Relaxed structures from a DFT study of a Ga dangling bond (backed by three N) near the interface of HfO2 on GaN(0001)

They can include metastable forms and reference structures, such as a clean host or a free molecule. Learned potentials proposed many of the starting structures, and made any amorphous part.

A reaction's end (Ga75H5Hf36N75O73, net moment 1 μB), relaxed in r2SCAN:
264
Lattice="11.4785 0 0 -0.4415 11.47 0 0.3635 -0.1144 23.3649" pbc="T T T"
N 6.72 0.417 0.079
N 8.951 2.6 0.075
N 5.78 3.372 0.076
N 2.567 3.972 0.108
N 10.981 4.723 0.141
N 4.896 6.375 0.108
N 1.835 7.023 0.126
N 10.252 7.871 0.094
N 0.998 10.25 0.107
N 0.57 1.584 0.177
N 7 8.633 0.202
N 4.166 9.343 0.208
N 8.012 5.635 0.266
N 9.33 10.924 0.322
N 3.671 0.973 0.368
Ga 4.372 4.564 0.716
Ga 0.558 8.426 0.698
Ga 8.817 9.075 0.719
Ga 8.484 0.844 0.779
Ga 10.735 2.91 0.812
Ga 7.548 3.785 0.776
Ga 1.263 5.262 0.793
Ga 9.838 6.106 0.821
Ga 5.84 10.075 0.839
Ga 2.8 10.591 0.764
Ga 5.395 1.623 0.87
Ga 2.247 2.197 0.892
Ga 6.631 6.857 0.939
Ga 3.556 7.601 0.878
Ga -0.336 11.382 0.983
N 8.469 0.761 2.748
N 4.443 4.571 2.716
N 0.514 8.39 2.703
N 8.882 9.133 2.72
N 5.38 1.538 2.803
N 2.268 2.255 2.829
N 10.678 3.001 2.784
N 7.576 3.813 2.75
N 1.357 5.316 2.758
N 9.778 6.099 2.776
N 6.664 6.853 2.844
N 3.577 7.617 2.809
N 5.826 9.973 2.795
N 2.729 10.664 2.757
N -0.375 11.412 2.88
Ga 6.713 0.271 3.426
Ga 3.609 0.976 3.405
Ga 8.903 2.533 3.407
Ga 5.797 3.333 3.393
Ga 2.695 4.057 3.401
Ga 11.085 4.799 3.409
Ga 8.02 5.586 3.425
Ga 4.886 6.332 3.424
Ga 1.797 7.103 3.396
Ga 10.225 7.893 3.38
Ga 7.131 8.663 3.408
Ga 4.056 9.414 3.401
Ga 0.982 10.136 3.424
Ga 9.308 10.91 3.409
Ga 0.504 1.746 3.461
N 5.804 3.309 5.349
N 6.701 0.238 5.369
N 3.601 0.987 5.358
N 0.496 1.759 5.402
N 8.899 2.526 5.372
N 2.704 4.062 5.362
N 11.09 4.816 5.375
N 8.012 5.591 5.378
N 4.908 6.352 5.372
N 1.811 7.11 5.362
N 10.215 7.884 5.353
N 7.13 8.646 5.366
N 4.045 9.402 5.36
N 0.951 10.156 5.38
N 9.323 10.925 5.365
Ga 8.461 0.737 6.013
Ga 5.371 1.51 5.969
Ga 2.274 2.266 5.983
Ga 10.659 3.04 6.034
Ga 7.574 3.804 5.995
Ga 4.473 4.571 5.991
Ga 1.375 5.33 6.009
Ga 9.779 6.104 6.01
Ga 6.676 6.868 6.005
Ga 3.579 7.626 5.999
Ga 0.492 8.379 6.019
Ga 8.89 9.148 6.02
Ga 5.806 9.919 5.998
Ga 2.721 10.672 5.997
Ga 11.092 11.434 5.998
N 5.38 1.493 7.91
N 2.275 2.268 7.93
N 7.582 3.798 7.948
N 4.484 4.57 7.935
N 5.798 9.911 7.948
N 2.712 10.675 7.946
N 11.531 -0.018 7.953
N 8.461 0.725 7.967
N 10.668 3.046 8.009
N 1.376 5.331 7.979
N 9.772 6.101 7.977
N 6.671 6.871 7.966
N 3.574 7.624 7.963
N 0.48 8.38 7.981
N 8.888 9.156 7.98
Ga 3.615 0.999 8.54
Ga 5.803 3.273 8.534
Ga 6.686 0.215 8.587
Ga 0.529 1.748 8.601
Ga 8.889 2.505 8.585
Ga 2.724 4.047 8.55
Ga 11.091 4.846 8.643
Ga 7.998 5.594 8.586
Ga 4.901 6.354 8.597
Ga 1.814 7.119 8.613
Ga 10.188 7.881 8.648
Ga 7.12 8.66 8.63
Ga 4.04 9.408 8.597
Ga 0.935 10.181 8.57
Ga 9.346 10.93 8.637
N 6.691 0.2 10.534
N 3.638 1.007 10.465
N 5.809 3.254 10.461
N 2.76 4.036 10.489
N 7.973 5.587 10.539
N 0.927 10.196 10.506
N 0.56 1.761 10.577
N 8.888 2.487 10.557
N 4.875 6.354 10.565
N 1.79 7.117 10.597
N 10.172 7.878 10.612
N 7.109 8.676 10.579
N 4.025 9.415 10.553
N 9.364 10.948 10.602
N 11.098 4.858 10.659
Ga 2.365 2.265 11.135
Ga 10.67 3.027 11.08
Ga 7.542 3.784 11.055
Ga 4.523 4.528 11.126
Ga 1.465 5.278 11.145
Ga 6.663 6.896 11.147
Ga 0.456 8.45 11.134
Ga 2.701 10.716 11.087
Ga 8.429 0.678 11.169
Ga 5.39 1.492 11.164
Ga 3.56 7.655 11.194
Ga 11.569 -0.027 11.268
Ga 9.693 6.118 11.307
Ga 5.768 9.937 11.277
Ga 8.883 9.183 11.352
H 9.975 9.455 12.769
O 10.601 2.808 12.934
O 7.519 3.681 12.923
O 4.818 4.226 12.95
H 8.33 9.316 12.883
O 2.509 11.032 12.87
O 5.376 1.289 12.968
O 2.514 2.394 13.029
O 2.074 5.26 12.955
O 6.411 6.902 12.991
O 0.681 8.627 13.002
O 0.347 0.098 13.136
O 8.308 0.62 13.093
O 9.246 6.276 13.082
O 3.398 7.859 13.08
O 5.611 9.931 13.137
Hf 8.818 2.474 13.909
Hf 1.551 7.038 13.901
Hf 0.704 1.942 13.994
Hf 6.459 5.107 14.094
Hf 3.927 0.83 14.169
Hf 5.138 8.038 14.188
Hf 3.365 4.344 14.347
Hf 1.244 10.2 14.347
O 4.713 6.032 14.622
Hf 6.883 11.084 14.62
O 11.445 5.982 14.684
Hf 9.437 6.193 15.022
O 6.812 9.008 14.979
O 8.952 4.114 15.058
O 1.888 0.814 15.163
O 1.497 3.416 15.21
O 3.093 10.449 15.173
O 10.465 1.847 15.37
O 2.429 5.912 15.439
O 5.574 0.392 15.548
O 7.756 1.71 15.52
O 3.99 2.538 15.46
O 1.462 8.277 15.491
O 7.439 6.332 15.581
O 6.042 4.099 15.78
O -0.146 10.164 15.802
O 8.55 10.725 15.857
O 4.299 8.381 16.122
O 9.698 7.946 16.23
Hf 0.702 4.951 16.336
Hf 10.713 0.181 16.674
Hf 6.014 2.226 16.702
Hf 7.833 8.845 16.658
Hf 9.371 3.141 16.91
O 9.99 5.262 16.863
Hf 4.203 10.395 16.86
Hf 2.524 2.213 17.044
Hf 2.988 7.136 17.009
O 6.246 10.173 17.137
Hf 0.002 8.595 17.187
O 4.659 5.86 17.311
O 2.427 4.35 17.38
Hf 6.686 5.464 17.425
O 0.723 6.597 17.523
O 0.846 1.2 17.551
O 7.543 3.451 17.594
O 11.391 3.599 17.61
O 3.556 0.517 17.707
O 6.901 7.509 17.911
O 2.058 8.911 17.869
O 9.802 1.433 18.043
O 4.434 2.835 18.103
O 10.645 10.21 18.198
O 6.12 0.924 18.35
O 8.21 9.583 18.665
Hf 3.834 4.737 18.802
O 8.426 5.803 18.816
O 4.434 9.837 18.85
Hf 10.402 5.628 18.864
O 3.08 6.731 19.072
O 10.422 7.661 19.122
Hf 11.533 2.26 19.195
Hf 6.388 10.575 19.164
O 2.145 2.697 19.323
O 5.875 4.856 19.254
Hf 4.322 1.159 19.623
O 10.07 3.721 19.633
Hf 7.927 7.594 19.712
Hf 2.858 8.941 19.718
Hf 9.65 10.487 19.954
O 11.401 0.575 20.325
O 8.362 0.175 20.433
O 6.448 8.926 20.438
O 2.349 10.735 20.354
O 5.709 0.064 20.742
O 5.543 2.514 20.694
O 1.366 5.119 20.705
O 1.348 7.9 20.836
O 3.904 4.708 20.958
O 9.041 8.757 21.008
O 10.068 5.903 21.071
O 4.002 7.929 21.127
Hf 6.156 4.419 21.165
O 6.903 6.465 21.175
O 11.174 9.871 21.242
O 2.962 1.493 21.346
O 11.678 2.864 21.289
O 7.932 3.423 21.269
Hf 10.841 7.84 21.301
Hf 2.144 3.349 21.433
Hf 2.634 6.443 21.411
Hf 7.089 1.342 21.497
Hf 1.445 -0.048 21.622
Hf 9.988 3.927 21.668
Hf 5.786 8.027 22.056
H 8.274 5.758 22.639
H 3.988 0.963 22.714
H 9.796 10.812 22.675

A reaction's end (Ga75H5Hf36N75O73, net moment 1 μB), relaxed in r2SCAN under constraints:
264
Lattice="11.4785 0 0 -0.4415 11.47 0 0.3635 -0.1144 23.3649" pbc="T T T"
N 6.714 0.418 0.073
N 8.942 2.6 0.065
N 5.774 3.373 0.068
N 2.56 3.974 0.1
N 10.973 4.725 0.133
N 4.889 6.376 0.104
N 1.83 7.024 0.124
N 10.246 7.872 0.09
N 0.993 10.251 0.103
N 0.564 1.586 0.168
N 6.996 8.634 0.198
N 4.161 9.344 0.203
N 8.006 5.636 0.259
N 9.324 10.924 0.317
N 3.664 0.975 0.358
Ga 4.366 4.565 0.709
Ga 0.551 8.428 0.693
Ga 8.813 9.075 0.713
Ga 8.479 0.844 0.772
Ga 10.726 2.911 0.801
Ga 7.543 3.786 0.769
Ga 1.255 5.262 0.787
Ga 9.832 6.108 0.816
Ga 5.836 10.077 0.834
Ga 2.794 10.592 0.757
Ga 5.388 1.623 0.863
Ga 2.24 2.199 0.883
Ga 6.626 6.857 0.933
Ga 3.55 7.602 0.875
Ga -0.342 11.384 0.976
N 8.463 0.76 2.741
N 7.57 3.813 2.743
N 4.437 4.571 2.709
N 0.507 8.39 2.698
N 8.877 9.133 2.715
N 5.373 1.538 2.795
N 2.262 2.255 2.82
N 10.672 3.001 2.774
N 1.351 5.316 2.752
N 9.772 6.099 2.771
N 6.659 6.853 2.839
N 3.571 7.617 2.805
N 5.82 9.973 2.789
N 2.723 10.664 2.751
N -0.381 11.412 2.873
Ga 6.707 0.271 3.419
Ga 3.603 0.976 3.397
Ga 8.897 2.533 3.398
Ga 5.79 3.333 3.385
Ga 2.689 4.056 3.393
Ga 11.078 4.799 3.402
Ga 8.014 5.586 3.419
Ga 4.88 6.331 3.417
Ga 1.79 7.102 3.391
Ga 10.219 7.893 3.374
Ga 7.125 8.663 3.402
Ga 4.051 9.415 3.395
Ga 0.975 10.136 3.417
Ga 9.302 10.91 3.402
Ga 0.497 1.746 3.452
N 5.797 3.308 5.341
N 10.209 7.883 5.348
N 6.696 0.237 5.362
N 3.594 0.986 5.35
N 0.49 1.759 5.393
N 8.893 2.525 5.364
N 2.697 4.061 5.354
N 11.084 4.815 5.368
N 8.006 5.59 5.372
N 4.901 6.351 5.365
N 1.804 7.109 5.357
N 7.124 8.646 5.361
N 4.039 9.401 5.354
N 0.945 10.154 5.374
N 9.318 10.923 5.359
Ga 8.455 0.736 6.005
Ga 5.365 1.509 5.961
Ga 2.269 2.266 5.975
Ga 10.652 3.039 6.026
Ga 7.567 3.801 5.986
Ga 4.467 4.569 5.983
Ga 1.369 5.328 6.002
Ga 9.773 6.103 6.005
Ga 6.67 6.867 5.997
Ga 3.573 7.625 5.992
Ga 0.485 8.377 6.014
Ga 8.885 9.147 6.016
Ga 5.8 9.919 5.991
Ga 2.715 10.671 5.989
Ga 11.087 11.434 5.989
N 11.527 -0.018 7.943
N 5.374 1.491 7.902
N 2.27 2.267 7.922
N 7.575 3.794 7.939
N 4.478 4.569 7.926
N 5.791 9.911 7.941
N 2.706 10.673 7.937
N 8.457 0.722 7.959
N 10.662 3.044 8
N 1.371 5.329 7.971
N 9.766 6.1 7.973
N 6.664 6.87 7.958
N 3.567 7.623 7.956
N 0.472 8.378 7.978
N 8.882 9.153 7.978
Ga 3.609 0.997 8.531
Ga 5.796 3.271 8.526
Ga 2.719 4.045 8.543
Ga 6.681 0.214 8.579
Ga 0.523 1.748 8.592
Ga 8.883 2.502 8.578
Ga 11.086 4.843 8.635
Ga 7.989 5.59 8.573
Ga 4.894 6.352 8.588
Ga 1.808 7.116 8.606
Ga 10.181 7.878 8.649
Ga 7.11 8.659 8.62
Ga 4.033 9.407 8.589
Ga 0.93 10.18 8.56
Ga 9.344 10.93 8.63
N 6.69 0.199 10.527
N 3.632 1.002 10.455
N 8.884 2.481 10.549
N 5.801 3.251 10.451
N 2.755 4.033 10.481
N 7.96 5.581 10.522
N 4.016 9.413 10.546
N 0.921 10.194 10.496
N 0.555 1.762 10.568
N 4.865 6.352 10.556
N 1.784 7.113 10.591
N 10.163 7.876 10.624
N 7.093 8.674 10.571
N 9.368 10.94 10.594
N 11.095 4.854 10.65
Ga 7.535 3.777 11.046
Ga 2.362 2.262 11.126
Ga 10.663 3.025 11.074
Ga 4.519 4.525 11.121
Ga 1.462 5.273 11.142
Ga 6.653 6.891 11.135
Ga 0.455 8.446 11.12
Ga 2.694 10.714 11.081
Ga 8.429 0.67 11.17
Ga 5.385 1.49 11.154
Ga 3.554 7.654 11.189
Ga 11.568 -0.022 11.256
Ga 9.68 6.101 11.295
Ga 8.847 9.17 11.316
Ga 5.756 9.94 11.267
O 10.59 2.803 12.927
O 7.498 3.653 12.911
O 4.822 4.233 12.943
O 2.079 5.264 12.947
H 8.726 9.349 12.858
O 2.494 11.024 12.864
O 5.357 1.282 12.957
O 2.504 2.381 13.017
O 6.41 6.905 12.978
O 0.632 8.633 12.99
O 0.32 0.082 13.128
O 8.297 0.614 13.093
O 9.181 6.12 13.067
O 3.385 7.865 13.075
O 5.625 9.927 13.126
Hf 8.809 2.472 13.907
Hf 1.538 7.044 13.887
H 9.903 8.022 13.933
Hf 0.696 1.937 13.983
Hf 6.485 5.11 14.082
Hf 3.914 0.827 14.162
Hf 5.137 8.039 14.179
Hf 3.379 4.355 14.345
Hf 1.224 10.199 14.343
O 4.727 6.036 14.614
Hf 6.88 11.083 14.63
O 11.44 5.966 14.662
Hf 9.441 6.209 15.025
O 6.812 9.007 14.97
O 8.915 4.109 15.059
O 1.87 0.807 15.154
O 1.495 3.412 15.196
O 3.078 10.449 15.167
O 10.457 1.849 15.367
O 2.426 5.92 15.42
O 5.561 0.39 15.541
O 7.747 1.702 15.52
O 3.983 2.536 15.453
O 1.45 8.277 15.476
O 7.442 6.348 15.584
O 6.037 4.102 15.765
O 11.317 10.156 15.804
O 8.545 10.72 15.865
O 4.294 8.382 16.112
Hf 0.702 4.946 16.319
O 9.686 7.929 16.326
Hf 10.705 0.181 16.671
Hf 6.006 2.229 16.692
Hf 7.816 8.836 16.662
O 9.995 5.258 16.844
Hf 9.363 3.145 16.905
Hf 4.19 10.393 16.854
Hf 2.516 2.217 17.038
Hf 2.982 7.134 16.999
O 6.236 10.177 17.128
Hf 0 8.599 17.202
O 4.651 5.858 17.299
O 2.43 4.353 17.36
Hf 6.676 5.469 17.415
O 0.843 1.199 17.548
O 0.727 6.595 17.506
O 7.533 3.458 17.588
O 11.393 3.597 17.597
O 3.55 0.521 17.701
O 6.868 7.514 17.919
O 2.068 8.915 17.858
O 9.795 1.437 18.04
O 4.427 2.837 18.097
O 10.643 10.22 18.204
O 6.119 0.93 18.344
O 8.202 9.581 18.663
Hf 3.827 4.737 18.795
Hf 10.406 5.641 18.849
O 8.432 5.827 18.791
O 4.432 9.846 18.847
O 3.073 6.73 19.064
O 10.473 7.668 19.127
Hf 11.525 2.264 19.186
O 5.869 4.863 19.248
Hf 6.384 10.581 19.157
O 2.132 2.72 19.315
Hf 4.322 1.158 19.615
O 10.065 3.734 19.617
Hf 7.908 7.597 19.714
Hf 2.86 8.939 19.713
Hf 9.645 10.49 19.952
O 11.399 0.578 20.321
O 8.359 0.181 20.428
O 6.441 8.937 20.442
O 2.346 10.731 20.35
O 5.707 0.069 20.737
O 5.539 2.518 20.686
O 1.354 5.131 20.712
O 1.356 7.912 20.842
O 3.896 4.709 20.95
O 9.04 8.751 20.995
O 10.056 5.91 21.058
O 4.003 7.925 21.117
Hf 6.146 4.42 21.159
O 6.893 6.468 21.17
O 11.165 9.874 21.244
O 2.954 1.497 21.33
O 11.666 2.87 21.279
O 7.926 3.43 21.259
Hf 10.845 7.841 21.292
Hf 2.133 3.353 21.423
Hf 2.632 6.446 21.413
Hf 7.086 1.348 21.492
Hf 1.442 -0.048 21.615
Hf 9.98 3.937 21.654
Hf 5.779 8.032 22.056
H 8.268 5.76 22.633
H 3.983 0.963 22.704
H 9.792 10.811 22.67

A reaction's end (Ga75H5Hf36N75O73, net moment 1 μB), relaxed in r2SCAN:
264
Lattice="11.4785 0 0 -0.4415 11.47 0 0.3635 -0.1144 23.3649" pbc="T T T"
N 6.716 0.42 0.07
N 8.945 2.602 0.062
N 5.776 3.374 0.066
N 2.564 3.975 0.099
N 10.976 4.726 0.131
N 4.891 6.377 0.1
N 1.832 7.026 0.121
N 10.249 7.873 0.088
N 0.996 10.252 0.1
N 0.567 1.587 0.165
N 6.999 8.636 0.195
N 4.164 9.345 0.2
N 8.009 5.636 0.256
N 9.327 10.926 0.314
N 3.667 0.976 0.356
Ga 4.369 4.566 0.708
Ga 0.554 8.429 0.692
Ga 8.815 9.077 0.711
Ga 8.481 0.845 0.77
Ga 10.729 2.912 0.799
Ga 7.545 3.787 0.767
Ga 1.259 5.263 0.785
Ga 9.835 6.109 0.813
Ga 5.838 10.078 0.831
Ga 2.797 10.593 0.755
Ga 5.391 1.625 0.861
Ga 2.243 2.2 0.882
Ga 6.628 6.859 0.93
Ga 3.553 7.603 0.872
Ga -0.34 11.385 0.974
N 8.466 0.762 2.739
N 7.573 3.813 2.74
N 4.441 4.572 2.707
N 1.355 5.316 2.749
N 0.511 8.391 2.695
N 8.88 9.134 2.712
N 2.727 10.665 2.748
N 5.377 1.54 2.793
N 2.265 2.256 2.818
N 10.675 3.002 2.772
N 9.775 6.1 2.768
N 6.662 6.854 2.835
N 3.575 7.618 2.801
N 5.823 9.974 2.786
N -0.377 11.414 2.871
Ga 6.71 0.272 3.416
Ga 3.606 0.977 3.396
Ga 8.9 2.534 3.397
Ga 5.794 3.334 3.384
Ga 2.693 4.057 3.392
Ga 11.082 4.799 3.399
Ga 8.018 5.586 3.416
Ga 4.884 6.332 3.415
Ga 1.794 7.103 3.388
Ga 10.222 7.894 3.371
Ga 7.128 8.664 3.4
Ga 4.054 9.416 3.392
Ga 0.98 10.138 3.414
Ga 9.306 10.911 3.4
Ga 0.501 1.748 3.451
N 3.599 0.988 5.349
N 5.802 3.308 5.34
N 10.213 7.883 5.344
N 6.699 0.238 5.359
N 0.494 1.76 5.392
N 8.897 2.525 5.362
N 2.702 4.062 5.353
N 11.088 4.814 5.365
N 8.009 5.589 5.367
N 4.905 6.351 5.362
N 1.81 7.108 5.353
N 7.128 8.646 5.358
N 4.042 9.402 5.35
N 0.951 10.157 5.369
N 9.321 10.924 5.356
Ga 8.459 0.737 6.003
Ga 5.369 1.51 5.961
Ga 2.272 2.266 5.974
Ga 10.656 3.039 6.026
Ga 7.572 3.802 5.988
Ga 4.471 4.57 5.982
Ga 1.373 5.329 6
Ga 9.777 6.101 5.999
Ga 6.674 6.866 5.994
Ga 3.578 7.626 5.99
Ga 0.492 8.379 6.006
Ga 8.888 9.147 6.011
Ga 5.803 9.92 5.987
Ga 2.719 10.672 5.987
Ga 11.091 11.434 5.986
N 11.532 -0.019 7.94
N 5.379 1.492 7.903
N 2.273 2.267 7.921
N 7.581 3.795 7.941
N 4.482 4.568 7.926
N 5.794 9.913 7.936
N 2.712 10.675 7.936
N 8.459 0.722 7.957
N 10.665 3.044 8.001
N 1.374 5.33 7.97
N 9.77 6.096 7.963
N 6.669 6.866 7.954
N 3.574 7.624 7.954
N 0.484 8.381 7.965
N 8.886 9.152 7.973
Ga 3.613 0.998 8.531
Ga 5.801 3.272 8.527
Ga 2.722 4.045 8.542
Ga 6.685 0.214 8.58
Ga 0.527 1.747 8.592
Ga 8.886 2.5 8.581
Ga 11.088 4.844 8.636
Ga 7.997 5.591 8.577
Ga 4.899 6.352 8.588
Ga 1.814 7.117 8.602
Ga 10.193 7.875 8.63
Ga 7.112 8.657 8.611
Ga 4.038 9.408 8.589
Ga 0.936 10.181 8.556
Ga 9.348 10.93 8.625
N 6.692 0.2 10.529
N 3.636 1.006 10.456
N 5.807 3.252 10.453
N 2.757 4.034 10.48
N 7.971 5.583 10.529
N 4.019 9.416 10.545
N 0.928 10.196 10.492
N 0.559 1.761 10.569
N 8.884 2.478 10.554
N 4.87 6.349 10.557
N 1.794 7.114 10.587
N 10.188 7.865 10.591
N 7.078 8.669 10.562
N 9.373 10.946 10.595
N 11.096 4.853 10.651
Ga 7.541 3.779 11.048
Ga 2.364 2.264 11.125
Ga 10.665 3.024 11.073
Ga 4.52 4.525 11.118
Ga 1.461 5.276 11.135
Ga 6.658 6.888 11.137
Ga 0.463 8.447 11.113
Ga 2.698 10.716 11.079
Ga 8.431 0.664 11.176
Ga 5.388 1.491 11.156
Ga 3.561 7.654 11.186
Ga 11.574 -0.025 11.255
Ga 9.691 6.116 11.301
Ga 8.852 9.153 11.309
Ga 5.758 9.941 11.27
O 10.588 2.801 12.927
O 7.506 3.668 12.917
O 4.812 4.227 12.943
O 2.066 5.266 12.945
O 2.496 11.032 12.862
O 5.363 1.287 12.961
O 2.504 2.387 13.02
O 6.411 6.901 12.982
O 0.647 8.635 12.983
O 0.323 0.082 13.128
O 8.306 0.6 13.106
O 9.231 6.232 13.077
O 3.395 7.866 13.073
O 5.62 9.929 13.131
H 9.421 9.046 13.593
Hf 8.808 2.47 13.905
Hf 1.541 7.051 13.883
Hf 0.693 1.936 13.983
Hf 6.457 5.107 14.085
Hf 3.914 0.835 14.161
Hf 5.143 8.045 14.176
Hf 3.358 4.352 14.338
H 9.74 9.115 14.277
Hf 1.228 10.2 14.337
O 4.713 6.035 14.612
O 11.436 5.998 14.677
Hf 6.874 11.093 14.651
Hf 9.43 6.192 15.017
O 6.833 9.013 14.961
O 8.94 4.114 15.053
O 1.87 0.812 15.157
O 1.484 3.419 15.192
O 3.08 10.455 15.164
O 10.457 1.847 15.368
O 2.421 5.921 15.421
O 5.556 0.402 15.547
O 7.746 1.71 15.522
O 3.976 2.544 15.452
O 1.455 8.284 15.473
O 7.434 6.343 15.58
O 6.039 4.103 15.774
O 11.322 10.16 15.804
O 8.543 10.735 15.888
O 4.301 8.385 16.106
Hf 0.699 4.954 16.321
O 9.692 7.928 16.291
Hf 10.712 0.184 16.678
Hf 6.005 2.235 16.7
Hf 7.824 8.837 16.66
Hf 9.369 3.145 16.908
O 9.992 5.256 16.852
Hf 4.186 10.396 16.854
Hf 2.516 2.222 17.04
Hf 2.988 7.136 16.994
O 6.235 10.181 17.117
Hf -0.001 8.596 17.195
O 4.655 5.863 17.3
O 2.43 4.357 17.358
Hf 6.68 5.47 17.419
O 0.726 6.599 17.512
O 0.847 1.199 17.554
O 7.539 3.46 17.59
O 11.398 3.595 17.596
O 3.551 0.525 17.704
O 6.876 7.517 17.916
O 2.072 8.918 17.852
O 9.8 1.441 18.044
O 4.428 2.84 18.097
O 10.645 10.216 18.203
O 6.122 0.933 18.347
O 8.203 9.585 18.661
Hf 3.827 4.742 18.795
O 8.429 5.825 18.797
O 4.435 9.843 18.843
Hf 10.404 5.642 18.853
O 3.075 6.733 19.06
O 10.457 7.67 19.124
Hf 11.528 2.268 19.189
O 5.868 4.863 19.248
Hf 6.385 10.583 19.153
O 2.137 2.725 19.316
Hf 4.321 1.159 19.619
O 10.067 3.735 19.617
Hf 7.914 7.601 19.714
Hf 2.86 8.94 19.709
Hf 9.647 10.493 19.951
O 11.402 0.58 20.32
O 2.351 10.735 20.347
O 8.359 0.182 20.425
O 6.443 8.939 20.439
O 5.708 0.069 20.735
O 5.539 2.519 20.688
O 1.356 5.133 20.71
O 1.355 7.912 20.836
O 3.897 4.712 20.95
O 9.041 8.757 20.998
O 10.058 5.912 21.06
O 4.003 7.928 21.114
Hf 6.148 4.422 21.16
O 6.895 6.471 21.168
O 11.169 9.876 21.24
O 2.955 1.5 21.329
O 11.668 2.872 21.279
O 7.927 3.431 21.257
Hf 10.845 7.844 21.293
Hf 2.135 3.357 21.425
Hf 2.633 6.449 21.41
Hf 7.087 1.348 21.49
Hf 1.445 -0.046 21.614
Hf 9.981 3.937 21.655
Hf 5.781 8.034 22.053
H 8.271 5.762 22.63
H 3.986 0.965 22.703
H 9.795 10.814 22.668
